Trigonal LaGaB2O6 from first principles

LaGaB2O6 was modelled from YTlB2O6 (R-3; itself a constructed crystal) by replacing Tl by Ga, then replacing Y by La.

r2SCAN: meta-GGA DFT (VASP), gave the structure
HSE06: hybrid DFT (VASP), at the r2SCAN geometry
PBEsol: plane-wave DFT (VASP), relaxed for itself
SevenNet-0: machine-learned potential, relaxed for itself

Computing times, on virtual CPUs of a shared Intel Xeon server
Method | k-points | One run
r2SCAN (VASP) | 7×7×7 | not given
PBEsol (VASP) | 7×7×7 | not given
MS2 (GPAW) | 7×7×7 | 29 min on 4 CPUs
HSE06 (VASP) | 3×3×3 | not given
HSE06+BSE (VASP) | 5×5×5 | not given
SevenNet-0 | n/a | under 1 s on 1 CPU
One run is the wall time to compute the 10-atom cell from scratch, at fixed geometry with those k-points, plus any analysis of its bands, orbitals and charges, which differs between methods. Semilocal runs correct the energies, forces and stresses of HSE06 (VASP) for a coarse k-mesh, and a single run's time leaves them out. The time of a method with +BSE in its name includes its semilocal bands and screening, but not the run whose gap it borrows.

The HSE06 k-mesh is coarse, which can put its gap about 0.05 eV off.

data_LaGaB2O6
_symmetry_space_group_name_H-M 'R-3'
_symmetry_Int_Tables_number 148
_cell_length_a 4.857
_cell_length_b 4.857
_cell_length_c 16.155
_cell_angle_alpha 90
_cell_angle_beta 90
_cell_angle_gamma 120
loop_
_atom_site_label
_atom_site_fract_x
_atom_site_fract_y
_atom_site_fract_z
B1 0 0 0.2646
O1 0.3057 0.0518 0.2605
La1 0 0 0.5
Ga1 0 0 0

La has 6 O at 2.46 Å; Ga has 6 O at 1.98 Å; B has 3 O at 1.38 Å.

Property | r2SCAN | HSE06 | PBEsol | SevenNet-0
Band gap (eV) | 5.12 | 6.76 | 4.50 | n/a
Formation energy (eV/atom) | −2.867 | n/a | −2.690 | −2.659
Volume per atom (Å³) | 11.00 | n/a | 10.92 | 11.23
Mean static permittivity | n/a | n/a | 16.6 | n/a
Bulk modulus (GPa) | 162 | n/a | 156 | 137
Harmonic-mean electron mass (m_e) | 1.681 | 1.688 | 1.457 | n/a
Mean electronic permittivity | n/a | n/a | 3.66 | n/a
Shear modulus (GPa) | 57 | n/a | 53 | 53
Debye temperature from elasticity (K) | 510 | n/a | 492 | 493

In r2SCAN the gap is indirect; the valence edge is mainly O p; the conduction edge is mainly La f.

At 0 K, PBEsol finds no imaginary vibration at the zone centre.